Relaxed point defects in LaAsTe (Pnma)

Each is one defect in a periodic cell, named by the atoms that it adds and removes. Nearby atoms may have rearranged, and its site needn't be the most stable one. Unless it was free, the lattice is the bulk crystal's, which may come from another functional.

As in place of one La atom (As17La15Te16, charge -3, atomic moments summing to 0.5 μB), loosely relaxed in r2SCAN:
48
Lattice="-7.9416 -8.3955 0 7.9416 -8.3955 0 -7.9416 0 10.4075" pbc="T T T"
As -3.217 -11.519 0.412
As 4.733 -11.474 0.375
As -3.212 -7.329 0.406
As 4.685 -7.321 0.384
Te -0.705 -13.735 1.545
Te -0.633 -9.465 1.549
Te -0.665 -5.209 1.533
Te -0.887 -1.106 1.544
La 1.825 -11.691 1.592
La -6.137 -11.41 1.638
La 1.817 -7.325 1.577
As -6.481 -8.192 2.486
La -2.155 -7.31 3.524
La -2.175 -15.689 3.615
Te -4.682 -13.617 3.604
La -2.067 -11.592 3.57
Te 3.266 -9.421 3.593
Te -4.658 -5.278 3.622
La -2.232 -3.192 3.612
Te -4.472 -9.499 3.756
As -7.24 -11.635 4.797
As 0.702 -11.42 4.83
As -7.365 -7.702 4.758
As 0.735 -7.299 4.777
As -8.643 -9.673 5.576
As -0.651 -9.317 5.58
As -0.683 -5.271 5.593
As -8.547 -4.929 5.602
Te -11.179 -7.331 6.742
La -5.797 -5.221 6.711
Te -3.347 -11.499 6.762
La -5.778 -9.459 6.83
Te -3.285 -7.3 6.768
Te -3.294 -3.148 6.804
La -5.751 -1.001 6.84
La -5.746 -13.658 6.864
La -1.778 -9.392 8.711
La -9.724 -5.179 8.72
Te -7.228 -15.72 8.838
Te -7.237 -11.528 8.845
La -9.739 -9.409 8.795
Te -7.223 -7.296 8.779
La -1.77 -5.237 8.797
Te -7.202 -3.091 8.841
As -4.637 -9.423 10.006
As -12.527 -5.275 10.021
As -4.645 -5.173 9.997
As -12.561 -9.397 10.069

Te in place of one La atom (As16La15Te17, charge +1), relaxed in r2SCAN:
48
Lattice="-7.9416 -8.3955 0 7.9416 -8.3955 0 -7.9416 0 10.4075" pbc="T T T"
As -3.196 -11.603 0.386
As 4.681 -7.363 0.353
As -3.221 -7.342 0.427
As -3.194 -3.1 0.36
La 1.82 -11.598 1.543
Te -0.664 -5.248 1.538
Te -0.762 -13.661 1.554
La -6.102 -11.519 1.567
Te -0.68 -9.474 1.552
La 1.799 -7.36 1.567
Te -0.724 -1.034 1.574
Te -6.705 -7.322 2.336
La -2.177 -7.346 3.519
La -2.193 -3.205 3.522
La -2.326 -15.744 3.592
Te -4.709 -13.617 3.609
La -2.185 -11.504 3.573
Te 3.227 -9.483 3.597
Te -4.734 -9.409 3.647
Te -4.735 -5.276 3.634
As -7.269 -11.577 4.783
As 0.727 -11.489 4.778
As 0.719 -7.339 4.766
As -7.374 -7.334 4.994
As -8.763 -9.594 5.577
As -0.662 -9.437 5.563
As -0.69 -5.296 5.561
As -8.697 -5.194 5.558
Te -3.2 -11.571 6.736
Te -3.243 -7.347 6.727
Te -3.165 -3.119 6.724
La -5.739 -13.661 6.828
La -5.713 -9.497 6.806
Te -11.174 -7.347 6.761
La -5.711 -5.207 6.814
La -5.729 -1.021 6.829
La -1.724 -9.408 8.719
La -1.729 -5.263 8.719
Te -7.221 -11.537 8.802
La -9.719 -9.403 8.814
Te -7.174 -7.339 8.752
La -9.702 -5.252 8.799
Te -7.185 -3.136 8.805
Te -7.122 -15.736 8.864
As -4.629 -9.436 9.962
As -12.54 -5.224 10.04
As -4.627 -5.239 9.967
As -12.565 -9.412 10.06

Te in place of one La atom (As16La15Te17, charge -1), relaxed in r2SCAN:
48
Lattice="-7.9416 -8.3955 0 7.9416 -8.3955 0 -7.9416 0 10.4075" pbc="T T T"
As 4.717 -11.375 0.428
As 4.673 -7.376 0.433
As -3.167 -11.764 0.484
As -3.18 -6.844 0.586
Te -5.557 -8.106 0.954
La 1.725 -3.133 1.514
Te -0.744 -13.696 1.579
La 1.754 -11.62 1.631
Te -0.743 -9.43 1.62
La 1.758 -7.355 1.638
Te -0.725 -5.223 1.556
Te -0.816 -1.068 1.591
La -2.183 -15.73 3.583
Te -4.748 -13.61 3.634
La -2.177 -11.569 3.584
Te -4.662 -9.43 3.582
Te 3.199 -9.43 3.644
La -2.227 -7.264 3.614
La -2.242 -3.132 3.626
Te -4.737 -5.22 3.673
As -7.287 -11.501 4.812
As 0.712 -11.529 4.803
As -7.275 -7.302 4.777
As 0.69 -7.311 4.81
As -8.668 -9.427 5.649
As -0.692 -9.425 5.599
As -8.627 -5.258 5.615
As -0.709 -5.221 5.637
Te -3.358 -11.479 6.73
La -5.753 -13.622 6.848
La -5.813 -9.389 6.834
Te -11.236 -7.367 6.802
Te -3.267 -7.328 6.793
La -5.757 -5.228 6.821
La -5.776 -1.092 6.806
Te -3.236 -3.128 6.869
La -9.773 -5.176 8.699
La -9.7 -13.647 8.829
Te -7.247 -11.508 8.841
La -1.816 -9.42 8.785
Te -7.234 -7.273 8.847
Te -7.398 -3.162 8.753
Te -7.166 -15.77 8.854
La -9.676 -9.361 8.886
As -12.477 -10.004 9.763
As -4.694 -9.405 10.04
As -4.623 -5.319 10.048
As -4.578 -13.386 10.056

Te in place of one La atom (As16La15Te17, charge -3), relaxed in r2SCAN:
48
Lattice="-7.9416 -8.3955 0 7.9416 -8.3955 0 -7.9416 0 10.4075" pbc="T T T"
As -3.204 -11.72 0.417
As 4.669 -7.353 0.427
As 4.697 -11.393 0.455
Te -5.394 -8.119 0.731
As -3.084 -6.874 0.686
Te -0.779 -13.675 1.555
La -6.132 -11.372 1.584
Te -0.736 -9.432 1.628
Te -0.628 -5.162 1.59
Te -0.792 -1.006 1.579
La 1.755 -11.649 1.673
La 1.762 -7.331 1.656
La -2.165 -15.721 3.581
Te -4.726 -13.602 3.631
La -2.206 -11.561 3.623
Te 3.24 -9.431 3.625
La -2.191 -3.118 3.604
La -2.209 -7.284 3.679
Te -4.684 -5.221 3.704
Te -4.618 -9.467 3.813
As 0.652 -11.605 4.808
As -7.244 -11.416 4.815
As -7.257 -7.311 4.787
As 0.631 -7.303 4.797
As -0.665 -9.511 5.587
As -8.646 -9.395 5.646
As -8.654 -5.296 5.638
As -0.637 -5.174 5.591
La -5.802 -13.643 6.809
Te -3.35 -11.548 6.8
Te -11.254 -7.367 6.819
Te -3.339 -7.336 6.826
La -5.782 -5.23 6.836
Te -3.239 -3.133 6.803
La -5.829 -1.091 6.751
La -5.796 -9.431 6.878
Te -7.4 -15.742 8.558
La -1.848 -9.427 8.781
La -9.798 -5.194 8.775
La -1.799 -5.243 8.78
Te -7.425 -3.165 8.778
Te -7.248 -11.538 8.87
La -9.679 -9.398 8.865
Te -7.251 -7.285 8.864
As -12.504 -10 9.598
As -4.652 -5.29 10.042
As -4.706 -9.415 10.073
As -12.51 -5.044 10.141

Te in place of one La atom (As16La15Te17, charge -5), loosely relaxed in r2SCAN:
48
Lattice="-7.9416 -8.3955 0 7.9416 -8.3955 0 -7.9416 0 10.4075" pbc="T T T"
As 4.689 -7.239 0.343
As -3.237 -11.516 0.392
As 4.708 -11.37 0.359
As -3.308 -7.402 0.384
Te -1.239 -1.298 1.4
Te -0.853 -13.502 1.456
La 1.882 -11.713 1.55
Te -0.559 -9.468 1.561
La 1.851 -7.296 1.584
Te -0.624 -5.199 1.568
La -6.131 -11.224 1.703
Te -6.894 -7.992 2.351
La -2.057 -15.694 3.519
La -2.135 -7.34 3.516
Te -4.648 -13.601 3.597
La -2.043 -11.57 3.638
Te 3.288 -9.401 3.599
Te -4.624 -5.279 3.649
La -2.231 -3.215 3.669
Te -4.333 -9.531 3.801
As -7.221 -11.631 4.826
As 0.759 -11.444 4.828
As 0.779 -7.317 4.772
As -7.382 -7.672 4.921
As -8.629 -9.689 5.617
As -0.578 -9.34 5.572
As -0.641 -5.258 5.598
As -8.48 -4.965 5.581
Te -11.131 -7.361 6.688
Te -3.293 -7.287 6.742
Te -3.326 -11.588 6.797
La -5.726 -9.493 6.814
La -5.782 -5.206 6.763
Te -3.299 -3.136 6.816
La -5.719 -13.723 6.908
La -5.741 -0.998 6.872
La -1.828 -9.409 8.636
Te -7.35 -15.753 8.82
Te -7.197 -11.537 8.837
La -9.735 -9.414 8.825
Te -7.233 -7.305 8.768
La -9.771 -5.23 8.814
La -1.78 -5.223 8.757
Te -7.264 -3.096 8.848
As -12.569 -9.456 9.993
As -4.636 -9.317 9.99
As -12.538 -5.474 9.994
As -4.671 -5.142 9.983

Te in place of one La atom (As16La15Te17, charge -2, atomic moments summing to 0.6 μB), loosely relaxed in r2SCAN:
48
Lattice="-7.9416 -8.3955 0 7.9416 -8.3955 0 -7.9416 0 10.4075" pbc="T T T"
As 4.707 -11.381 0.437
As 4.673 -7.363 0.431
As -3.175 -11.748 0.457
As -3.137 -6.845 0.63
Te -5.465 -8.09 0.848
Te -0.764 -13.685 1.565
La 1.754 -11.635 1.649
La -6.172 -11.464 1.558
Te -0.738 -9.436 1.622
La 1.761 -7.341 1.643
Te -0.673 -5.197 1.579
Te -0.791 -1.032 1.592
La -2.171 -15.722 3.582
Te -4.739 -13.616 3.639
La -2.195 -11.572 3.604
Te 3.217 -9.43 3.633
La -2.223 -7.275 3.641
La -2.215 -3.127 3.611
Te -4.634 -9.47 3.726
Te -4.712 -5.222 3.684
As 0.682 -11.561 4.806
As -7.261 -11.461 4.813
As -7.264 -7.307 4.781
As 0.663 -7.305 4.798
As -0.689 -9.47 5.591
As -8.654 -9.414 5.644
As -8.64 -5.275 5.627
As -0.676 -5.209 5.611
La -5.778 -13.63 6.828
Te -3.344 -11.515 6.772
Te -11.245 -7.368 6.808
Te -3.305 -7.334 6.808
La -5.771 -5.233 6.827
Te -3.243 -3.129 6.835
La -5.806 -1.085 6.785
La -5.801 -9.412 6.855
Te -7.293 -15.743 8.682
La -9.787 -5.188 8.733
La -1.827 -9.412 8.784
La -1.781 -5.249 8.797
Te -7.411 -3.165 8.764
Te -7.25 -11.519 8.853
La -9.688 -9.383 8.873
Te -7.245 -7.285 8.853
As -12.502 -10.001 9.709
As -4.635 -5.303 10.044
As -4.575 -13.398 10.088
As -4.7 -9.408 10.055

Te in place of one La atom (As16La15Te17, charge -4, atomic moments summing to 0.6 μB), loosely relaxed in r2SCAN:
48
Lattice="-7.9416 -8.3955 0 7.9416 -8.3955 0 -7.9416 0 10.4075" pbc="T T T"
As -3.21 -11.53 0.414
As 4.7 -11.415 0.359
As -3.254 -7.37 0.393
As 4.674 -7.263 0.355
Te -1.174 -1.215 1.419
Te -0.791 -13.629 1.507
Te -0.651 -5.204 1.549
La 1.849 -11.701 1.569
Te -0.597 -9.474 1.566
La 1.825 -7.309 1.577
La -6.133 -11.306 1.697
Te -6.66 -8.169 2.25
La -2.136 -7.32 3.53
La -2.154 -15.685 3.569
Te -4.674 -13.609 3.607
La -2.04 -11.592 3.626
Te 3.258 -9.41 3.605
Te -4.652 -5.274 3.645
La -2.245 -3.203 3.647
Te -4.33 -9.518 3.821
As -7.242 -11.608 4.805
As 0.739 -11.453 4.839
As -7.38 -7.673 4.783
As 0.757 -7.31 4.782
As -8.642 -9.655 5.582
As -0.598 -9.338 5.583
As -0.656 -5.252 5.594
As -8.512 -4.964 5.618
Te -11.16 -7.341 6.723
Te -3.342 -11.545 6.782
La -5.756 -9.476 6.807
Te -3.292 -7.284 6.756
La -5.781 -5.19 6.757
Te -3.292 -3.131 6.819
La -5.739 -13.676 6.885
La -5.747 -1.006 6.866
La -1.818 -9.4 8.655
Te -7.297 -15.735 8.828
Te -7.218 -11.525 8.837
La -9.727 -9.41 8.814
Te -7.227 -7.296 8.76
La -9.744 -5.194 8.774
La -1.777 -5.226 8.779
Te -7.24 -3.079 8.862
As -12.548 -9.435 10.033
As -4.648 -9.367 9.994
As -12.541 -5.401 10.006
As -4.66 -5.155 9.992

Te in place of one As atom (As15La16Te17, charge -1), loosely relaxed in r2SCAN:
48
Lattice="-7.9416 -8.3955 0 7.9416 -8.3955 0 -7.9416 0 10.4075" pbc="T T T"
As -3.276 -11.559 0.413
As -3.262 -7.357 0.401
As 4.654 -7.351 0.407
As -3.277 -3.157 0.406
Te -0.715 -13.675 1.578
La -6.157 -11.574 1.637
La 1.775 -11.568 1.646
Te -0.706 -9.458 1.578
La -6.147 -7.376 1.623
La 1.778 -7.346 1.622
Te -0.723 -5.272 1.557
Te -0.732 -1.068 1.587
La -2.248 -15.709 3.628
Te -4.683 -13.639 3.636
La -2.148 -11.541 3.634
Te -4.613 -9.489 3.604
Te 3.28 -9.439 3.618
La -2.197 -7.343 3.587
Te -4.674 -5.252 3.629
La -2.19 -3.182 3.575
As -7.259 -11.699 4.818
Te -7.361 -7.511 4.833
As 0.692 -7.311 4.823
As 0.666 -11.37 4.854
As -8.646 -9.761 5.636
As -0.691 -9.313 5.639
As -0.726 -5.314 5.628
As -8.574 -4.867 5.646
La -5.737 -13.654 6.847
Te -3.325 -11.512 6.811
La -5.76 -9.494 6.837
Te -11.18 -7.343 6.793
Te -3.305 -7.329 6.795
La -5.806 -5.204 6.785
Te -3.275 -3.155 6.792
La -5.741 -1.031 6.833
La -9.716 -9.443 8.802
La -1.792 -9.418 8.789
Te -7.223 -7.325 8.837
La -9.703 -5.19 8.758
La -1.794 -5.241 8.801
Te -7.222 -15.722 8.852
Te -7.226 -11.552 8.873
Te -7.21 -3.095 8.882
As -12.602 -9.441 10.019
As -4.678 -9.44 10.025
As -12.595 -5.238 10.011
As -4.673 -5.233 10

Te in place of one As atom (As31La32Te33, charge +1), relaxed in r2SCAN:
96
Lattice="7.9416 -8.3955 10.4075 -7.9416 -8.3955 10.4075 7.9416 -8.3955 -10.4075" pbc="T T T"
Te 7.207 -9.431 -8.807
La 5.631 -7.35 -6.834
As 8.585 -11.611 -5.576
As 7.084 -9.658 -4.741
La 10.124 -13.661 -3.575
Te 4.746 -11.519 -3.635
Te 4.701 -7.351 -3.615
La 6.161 -13.651 -1.604
Te 8.654 -11.562 -1.551
La 6.156 -9.439 -1.557
As 3.27 -13.631 -0.406
As 11.193 -13.644 -0.391
As 3.256 -9.443 -0.39
As 3.254 -5.245 -0.388
As 4.668 -15.747 0.398
As 12.582 -15.748 0.408
As 4.65 -11.548 0.413
As 4.643 -7.352 0.421
Te 7.197 -17.843 1.587
La 1.792 -15.746 1.569
La 9.691 -15.747 1.626
Te -0.734 -13.659 1.598
Te 7.2 -13.643 1.585
La 1.759 -11.542 1.628
La 9.698 -11.544 1.625
Te -0.736 -9.435 1.562
Te 7.212 -9.442 1.6
La 1.765 -7.35 1.632
Te -0.732 -5.26 1.561
La 1.76 -3.155 1.63
La -2.22 -11.517 3.543
La -2.22 -3.185 3.537
Te 3.25 -17.85 3.631
Te 11.156 -17.857 3.641
La 5.738 -15.745 3.599
Te 3.249 -13.633 3.63
Te 11.155 -13.63 3.643
La 5.742 -11.543 3.599
Te 3.237 -9.449 3.641
La -2.211 -7.351 3.579
La 5.735 -7.35 3.606
Te 3.236 -5.247 3.64
As 8.629 -19.936 4.817
Te 0.662 -15.742 4.822
As 8.624 -15.742 4.814
As 0.647 -11.482 4.83
As 8.63 -11.546 4.818
As 0.678 -7.349 4.812
As 7.237 -17.843 5.617
As 7.237 -13.65 5.617
As -0.726 -9.413 5.616
As 7.242 -9.448 5.622
As -0.728 -5.288 5.615
As -0.85 -13.444 5.666
La 10.129 -22.035 6.823
Te 4.689 -19.957 6.791
La 10.12 -17.83 6.833
Te 4.647 -15.744 6.783
La 10.121 -13.655 6.836
Te -3.201 -11.57 6.776
Te 4.691 -11.532 6.79
La 2.183 -9.431 6.832
Te -3.256 -7.348 6.783
Te 4.69 -7.349 6.792
La 2.194 -17.907 6.859
La 2.196 -13.58 6.859
La 6.157 -22.042 8.808
Te 8.665 -19.942 8.84
La 6.154 -17.837 8.788
Te 0.726 -15.744 8.816
Te 8.656 -15.745 8.842
La -1.789 -13.649 8.849
La 6.155 -13.646 8.788
Te 8.666 -11.547 8.842
La -1.781 -9.439 8.806
La 6.158 -9.443 8.808
Te 0.716 -7.35 8.849
Te 0.711 -11.533 8.855
As 3.263 -17.845 10.012
As 3.262 -13.637 10.012
As -4.67 -9.452 10.002
As 3.252 -9.441 10.015
As 4.648 -19.946 10.805
As 4.656 -15.748 10.804
As -3.291 -11.551 10.822
As 4.647 -11.549 10.803
La 1.763 -15.746 12.026
Te -0.729 -13.649 12.008
La 1.756 -11.548 12.031
Te 3.225 -17.836 14.043
Te 3.223 -13.651 14.042
La -2.201 -11.549 14.008
As 0.69 -15.741 15.223
As -0.7 -13.648 16.028
La 2.188 -17.844 17.231
Te 0.721 -15.743 19.229

As in place of one Te atom (As33La32Te31, charge -1), relaxed in r2SCAN:
96
Lattice="7.9416 -8.3955 10.4075 -7.9416 -8.3955 10.4075 7.9416 -8.3955 -10.4075" pbc="T T T"
Te 7.23 -9.45 -8.843
La 5.76 -7.348 -6.835
As 8.639 -11.538 -5.61
As 7.242 -9.449 -4.821
La 10.135 -13.632 -3.599
Te 4.72 -11.528 -3.625
Te 4.705 -7.348 -3.647
La 6.167 -13.636 -1.622
Te 8.681 -11.559 -1.565
La 6.28 -9.363 -1.618
As 3.285 -13.636 -0.404
As 11.224 -13.64 -0.405
As 3.313 -9.44 -0.413
As 3.313 -5.248 -0.413
As 4.672 -15.746 0.396
As 12.618 -15.748 0.396
As 4.692 -11.541 0.393
As 4.689 -7.351 0.4
Te 7.223 -17.837 1.577
La 1.786 -15.742 1.616
La 9.727 -15.745 1.61
Te -0.71 -13.639 1.566
Te 7.225 -13.645 1.577
La 1.798 -11.546 1.612
La 9.73 -11.54 1.615
Te 7.209 -9.46 1.585
Te -0.708 -9.445 1.566
La 1.797 -7.348 1.602
Te -0.709 -5.247 1.565
La 1.797 -3.151 1.611
Te 3.241 -17.837 3.644
Te 11.195 -17.84 3.628
La 5.749 -15.743 3.589
Te 3.238 -13.646 3.647
Te 11.194 -13.645 3.625
La 5.748 -11.555 3.602
La -2.191 -11.542 3.576
Te 3.26 -9.443 3.622
La -2.197 -7.347 3.564
La 5.762 -7.347 3.588
Te 3.26 -5.252 3.621
La -2.193 -3.157 3.577
As 8.645 -19.937 4.803
As 0.696 -15.74 4.792
As 8.643 -15.74 4.804
As 0.698 -11.547 4.8
As 8.645 -11.543 4.803
As 0.692 -7.345 4.792
As 7.254 -17.841 5.609
As -0.698 -13.647 5.588
As 7.254 -13.649 5.609
As -0.699 -9.451 5.592
As 7.259 -9.451 5.602
As -0.699 -5.247 5.592
La 10.149 -22.034 6.81
Te 4.674 -19.922 6.785
La 10.153 -17.837 6.827
Te 4.708 -15.743 6.778
La 10.153 -13.645 6.827
Te -3.222 -11.562 6.781
Te 4.672 -11.565 6.787
La 2.192 -9.454 6.809
Te -3.242 -7.347 6.766
Te 4.689 -7.348 6.772
La 2.135 -17.761 6.896
La 2.135 -13.72 6.898
La 6.165 -22.037 8.78
Te 8.67 -19.941 8.826
La 6.157 -17.84 8.786
As 0.716 -15.744 8.765
Te 8.665 -15.743 8.827
La -1.665 -13.723 8.789
La 6.158 -13.643 8.786
Te 0.736 -11.532 8.845
Te 8.671 -11.545 8.826
La -1.776 -9.451 8.784
La 6.165 -9.447 8.779
Te 0.726 -7.347 8.821
As 3.245 -17.801 9.978
As 3.249 -13.671 9.982
As -4.658 -9.445 10.004
As 3.282 -9.443 10.001
As 4.658 -19.948 10.794
As 4.652 -15.744 10.787
As -3.25 -11.557 10.8
As 4.658 -11.546 10.796
La 1.721 -15.744 11.878
Te -0.73 -13.628 11.991
La 1.787 -11.548 12.024
Te 3.236 -17.819 14.007
Te 3.23 -13.666 14.009
La -2.193 -11.539 14.007
As 0.709 -15.74 15.188
As -0.682 -13.643 16.01
La 2.207 -17.842 17.216
Te 0.732 -15.743 19.226
